Relaxed structures: Pmmn CuTe(001) on Fm-3m KBr(110)

12 cells of CuTe(001) on 5 of KBr(110), with [010] along [1-1-2]; the film is strained by +3.3% and −4.0% in the plane and +0.2% along its normal. The learned potential PET-MAD placed the film on the substrate, for up to three pairs of terminations. DFT then relaxed up to 6 Å on each side of the interface, with the rest of the substrate held and the rest of the film rigid, and the same atoms of each slab alone.

The interface (40 Br, 48 Cu, 40 K and 48 Te atoms), relaxed in r2SCAN+rVV10:
176
Lattice="4.6282 6.5452 0 -13.8845 13.0904 0 0 0 44.8" pbc="T T F"
Br -6.931 6.542 7.231
Br -2.302 6.542 7.231
Br 2.326 6.542 7.231
Br -11.559 13.087 7.231
Br -6.931 13.087 7.231
K -2.32 3.267 7.294
K 2.308 3.267 7.294
K -6.949 9.812 7.294
K -2.32 9.812 7.294
K -6.949 16.358 7.294
Br -0.003 3.275 9.501
K -4.623 6.546 9.466
K 0.005 6.546 9.466
Br -9.259 9.82 9.501
Br -4.631 9.82 9.501
Br -0.003 9.82 9.501
K -13.879 13.091 9.466
K -9.251 13.091 9.466
K -4.623 13.091 9.466
Br -9.259 16.365 9.501
K -2.314 3.273 11.828
K 2.314 3.273 11.828
Br -6.942 6.545 11.828
Br -2.314 6.545 11.828
Br 2.314 6.545 11.828
K -6.942 9.818 11.828
K -2.314 9.818 11.828
Br -11.57 13.09 11.828
Br -6.942 13.09 11.828
K -6.942 16.363 11.828
K 0 0 14.142
Br 0 3.273 14.142
K -4.628 6.545 14.142
K 0 6.545 14.142
Br -9.256 9.818 14.142
Br -4.628 9.818 14.142
Br 0 9.818 14.142
K -9.256 13.09 14.142
K -4.628 13.09 14.142
Br -9.256 16.363 14.142
K -2.314 3.273 16.456
K 2.314 3.273 16.456
Br -6.942 6.545 16.456
Br -2.314 6.545 16.456
Br 2.314 6.545 16.456
K -6.942 9.818 16.456
K -2.314 9.818 16.456
Br -11.57 13.09 16.456
Br -6.942 13.09 16.456
K -6.942 16.363 16.456
K 0 0 18.77
Br 0 3.273 18.77
K -4.628 6.545 18.77
K 0 6.545 18.77
Br -9.256 9.818 18.77
Br -4.628 9.818 18.77
Br 0 9.818 18.77
K -9.256 13.09 18.77
K -4.628 13.09 18.77
Br -9.256 16.363 18.77
K -2.314 3.274 21.126
K 2.288 3.271 21.092
Br -6.926 6.546 21.104
Br -2.329 6.541 21.108
Br 2.341 6.551 21.102
K -6.95 9.812 21.123
K -2.314 9.816 21.092
Br -11.577 13.088 21.119
Br -6.97 13.082 21.092
K -6.91 16.363 21.096
Br -9.251 16.352 23.226
K 0.021 6.546 23.277
Br -4.608 9.84 23.321
Br -0.036 9.795 23.333
K -9.272 13.09 23.345
K -4.652 13.083 23.261
Br 0.001 3.304 23.377
K -4.628 6.547 23.363
Br -9.248 9.786 23.399
K -13.875 13.083 23.365
Te -3.133 3.396 26.742
Te 1.884 5.019 26.749
Te -3.557 8.318 26.741
Te -6.258 9.952 26.733
Te -1.22 11.562 26.745
Te -6.667 14.864 26.744
Te -0.486 1.769 26.772
Te -0.861 6.676 26.795
Te -8.921 11.563 26.783
Te -11.647 13.22 26.767
Te -3.919 13.226 26.785
Te -9.332 16.491 26.777
Cu 0.715 3.392 28.398
Cu -2.014 5.036 28.425
Cu -4.711 6.671 28.398
Cu 3.006 6.666 28.425
Cu -7.373 8.307 28.413
Cu 0.338 8.303 28.405
Cu -2.398 9.948 28.396
Cu -10.147 9.953 28.399
Cu -5.088 11.579 28.399
Cu -7.788 13.222 28.425
Cu -10.502 14.854 28.424
Cu -8.16 18.127 28.427
Cu -1.838 2.589 28.99
Cu 0.552 5.834 28.965
Cu -2.27 7.51 28.971
Cu -4.914 9.131 28.969
Cu -7.536 10.749 28.983
Cu 0.151 10.751 28.966
Cu -10.268 12.398 28.977
Cu -2.539 12.387 28.967
Cu -13.038 14.04 28.979
Cu -5.32 14.052 28.957
Cu -8.023 15.681 28.998
Cu -10.638 17.297 28.999
Te -0.641 4.222 30.611
Te -3.362 5.856 30.629
Te -6.047 7.484 30.627
Te 1.654 7.483 30.634
Te -8.757 9.127 30.597
Te -1.039 9.117 30.595
Te -3.739 10.771 30.605
Te -6.425 12.408 30.629
Te -9.143 14.028 30.642
Te -11.846 15.665 30.621
Te -6.816 17.314 30.624
Te -9.521 18.948 30.646
Te -0.459 1.764 33.887
Te -3.159 3.401 33.887
Te 1.855 5.037 33.887
Te -0.845 6.673 33.887
Te -3.544 8.309 33.887
Te -6.244 9.946 33.887
Te -8.944 11.582 33.887
Te -1.23 11.582 33.887
Te -11.644 13.218 33.887
Te -3.93 13.218 33.887
Te -6.63 14.855 33.887
Te -9.33 16.491 33.887
Cu 0.703 3.399 35.527
Cu -1.997 5.035 35.527
Cu -4.697 6.671 35.527
Cu 3.017 6.671 35.527
Cu -7.397 8.308 35.527
Cu 0.317 8.308 35.527
Cu -10.097 9.944 35.527
Cu -2.383 9.944 35.527
Cu -5.083 11.58 35.527
Cu -7.782 13.217 35.527
Cu -10.482 14.853 35.527
Cu -8.168 18.125 35.527
Cu -1.811 2.576 36.088
Cu 0.503 5.849 36.088
Cu -2.197 7.485 36.088
Cu -4.896 9.121 36.088
Cu -7.596 10.758 36.088
Cu 0.117 10.758 36.088
Cu -10.296 12.394 36.088
Cu -2.582 12.394 36.088
Cu -12.996 14.03 36.088
Cu -5.282 14.03 36.088
Cu -7.982 15.666 36.088
Cu -10.682 17.303 36.088
Te -0.652 4.211 37.738
Te -3.352 5.848 37.738
Te -6.052 7.484 37.738
Te 1.662 7.484 37.738
Te -8.751 9.12 37.738
Te -1.038 9.12 37.738
Te -3.737 10.757 37.738
Te -6.437 12.393 37.738
Te -9.137 14.029 37.738
Te -11.837 15.665 37.738
Te -6.823 17.302 37.738
Te -9.523 18.938 37.738

The strained slab of Pmmn CuTe(001) alone (48 Cu and 48 Te atoms), relaxed in r2SCAN+rVV10:
96
Lattice="4.6282 6.5452 0 -13.8845 13.0904 0 0 0 24" pbc="T T F"
Te -0.457 1.762 6.604
Te -3.159 3.393 6.601
Te 1.859 5.035 6.6
Te -0.843 6.666 6.597
Te -3.546 8.297 6.6
Te -6.245 9.94 6.6
Te -8.944 11.575 6.6
Te -1.233 11.571 6.604
Te -11.644 13.211 6.6
Te -3.93 13.212 6.601
Te -6.63 14.847 6.6
Te -9.328 16.484 6.601
Cu -1.99 5.026 8.249
Cu -7.796 13.215 8.25
Cu 0.709 3.392 8.252
Cu -4.714 6.668 8.253
Cu 3.027 6.663 8.253
Cu -7.398 8.303 8.251
Cu 0.295 8.308 8.251
Cu -10.104 9.941 8.251
Cu -2.407 9.944 8.253
Cu -5.09 11.575 8.251
Cu -10.489 14.852 8.25
Cu -8.178 18.12 8.252
Cu -1.813 2.576 8.809
Cu 0.505 5.851 8.807
Cu -2.195 7.488 8.807
Cu -4.893 9.123 8.81
Cu -7.6 10.761 8.807
Cu 0.127 10.76 8.809
Cu -10.305 12.4 8.81
Cu -2.586 12.398 8.813
Cu -12.986 14.028 8.813
Cu -5.278 14.032 8.809
Cu -7.976 15.668 8.809
Cu -10.687 17.306 8.811
Te -0.655 4.215 10.45
Te -3.352 5.854 10.449
Te 1.66 7.485 10.449
Te -6.439 12.396 10.449
Te -6.053 7.488 10.453
Te -8.753 9.124 10.45
Te -1.036 9.124 10.45
Te -3.738 10.759 10.453
Te -9.137 14.031 10.45
Te -11.838 15.669 10.454
Te -6.824 17.304 10.452
Te -9.524 18.94 10.454
Te -0.456 1.766 13.552
Te -3.156 3.402 13.552
Te 1.858 5.039 13.552
Te -0.842 6.675 13.552
Te -3.542 8.311 13.552
Te -6.241 9.948 13.552
Te -8.941 11.584 13.552
Te -1.227 11.584 13.552
Te -11.641 13.22 13.552
Te -3.927 13.22 13.552
Te -6.627 14.857 13.552
Te -9.327 16.493 13.552
Cu 0.705 3.401 15.192
Cu -1.994 5.037 15.192
Cu -4.694 6.673 15.192
Cu 3.019 6.673 15.192
Cu -7.394 8.31 15.192
Cu 0.32 8.31 15.192
Cu -10.094 9.946 15.192
Cu -2.38 9.946 15.192
Cu -5.08 11.582 15.192
Cu -7.78 13.219 15.192
Cu -10.479 14.855 15.192
Cu -8.165 18.128 15.192
Cu -1.808 2.578 15.753
Cu 0.506 5.851 15.753
Cu -2.194 7.487 15.753
Cu -4.894 9.123 15.753
Cu -7.593 10.759 15.753
Cu 0.12 10.759 15.753
Cu -10.293 12.396 15.753
Cu -2.58 12.396 15.753
Cu -12.993 14.032 15.753
Cu -5.279 14.032 15.753
Cu -7.979 15.668 15.753
Cu -10.679 17.305 15.753
Te -0.649 4.213 17.403
Te -3.349 5.85 17.403
Te -6.049 7.486 17.403
Te 1.665 7.486 17.403
Te -8.749 9.122 17.403
Te -1.035 9.122 17.403
Te -3.735 10.758 17.403
Te -6.434 12.395 17.403
Te -9.134 14.031 17.403
Te -11.834 15.667 17.403
Te -6.82 17.304 17.403
Te -9.52 18.94 17.403
